Relaxed structures: AgHg2GaTe4

In AgHg2GaTe4, every Ag atom was replaced by Li, Na, K or Au. Each began in the structure of AgHg2GaTe4, and the atoms and the lattice relaxed within its symmetry.

AgHg2GaTe4 (I-42m), relaxed in WC (SIESTA):
{"group": "I-42m", "cell": {"a": 6.438, "c": 12.617}, "sites": [["Ag", "2a", 0, 0, 0], ["Ga", "2b", 0, 0, 0.5], ["Hg", "4d", 0, 0.5, 0.25], ["Te", "8i", 0.2429, 0.2429, 0.6178]]}

NaHg2GaTe4 (I-42m), relaxed in PBEsol (our DFT code):
{"group": "I-42m", "cell": {"a": 6.727, "c": 12.052}, "sites": [["Ga", "2b", 0, 0, 0.5], ["Hg", "4d", 0, 0.5, 0.25], ["Na", "2a", 0, 0, 0], ["Te", "8i", 0.2267, 0.2267, 0.6228]]}

NaHg2GaTe4 (I-42m), relaxed in HSE06 (our DFT code):
{"group": "I-42m", "cell": {"a": 6.757, "c": 12.224}, "sites": [["Ga", "2b", 0, 0, 0.5], ["Hg", "4d", 0, 0.5, 0.25], ["Na", "2a", 0, 0, 0], ["Te", "8i", 0.2259, 0.2259, 0.6226]]}

KHg2GaTe4 (I-42m), unstable to distortion according to a learned potential, relaxed in PBEsol (our DFT code):
{"group": "I-42m", "cell": {"a": 7.373, "c": 10.211}, "sites": [["Ga", "2b", 0, 0, 0.5], ["Hg", "4d", 0, 0.5, 0.25], ["K", "2a", 0, 0, 0], ["Te", "8i", 0.2096, 0.2096, 0.6365]]}

AuHg2GaTe4 (I-42m), relaxed in HSE06 (our DFT code):
{"group": "I-42m", "cell": {"a": 6.385, "c": 12.77}, "sites": [["Au", "2a", 0, 0, 0], ["Ga", "2b", 0, 0, 0.5], ["Hg", "4d", 0, 0.5, 0.25], ["Te", "8i", 0.2431, 0.2431, 0.6164]]}

AuHg2GaTe4 (I-42m), relaxed in WC (SIESTA):
{"group": "I-42m", "cell": {"a": 6.408, "c": 12.709}, "sites": [["Au", "2a", 0, 0, 0], ["Ga", "2b", 0, 0, 0.5], ["Hg", "4d", 0, 0.5, 0.25], ["Te", "8i", 0.2449, 0.2449, 0.6175]]}

NaHg2GaTe4 (I-42m), held on the lattice of AgHg2GaTe4, relaxed in r2SCAN (our DFT code):
{"group": "I-42m", "cell": {"a": 6.462, "c": 12.659}, "sites": [["Ga", "2b", 0, 0, 0.5], ["Hg", "4d", 0, 0.5, 0.25], ["Na", "2a", 0, 0, 0], ["Te", "8i", 0.2299, 0.2299, 0.6212]]}

NaHg2GaTe4 (I-42m), held on the lattice of AgHg2GaTe4, relaxed in PBEsol (our DFT code):
{"group": "I-42m", "cell": {"a": 6.382, "c": 12.613}, "sites": [["Ga", "2b", 0, 0, 0.5], ["Hg", "4d", 0, 0.5, 0.25], ["Na", "2a", 0, 0, 0], ["Te", "8i", 0.2308, 0.2308, 0.6219]]}

NaHg2GaTe4 (I-42m), held on the lattice of AgHg2GaTe4, relaxed in HSE06 (our DFT code):
{"group": "I-42m", "cell": {"a": 6.47, "c": 12.645}, "sites": [["Ga", "2b", 0, 0, 0.5], ["Hg", "4d", 0, 0.5, 0.25], ["Na", "2a", 0, 0, 0], ["Te", "8i", 0.2294, 0.2294, 0.6218]]}
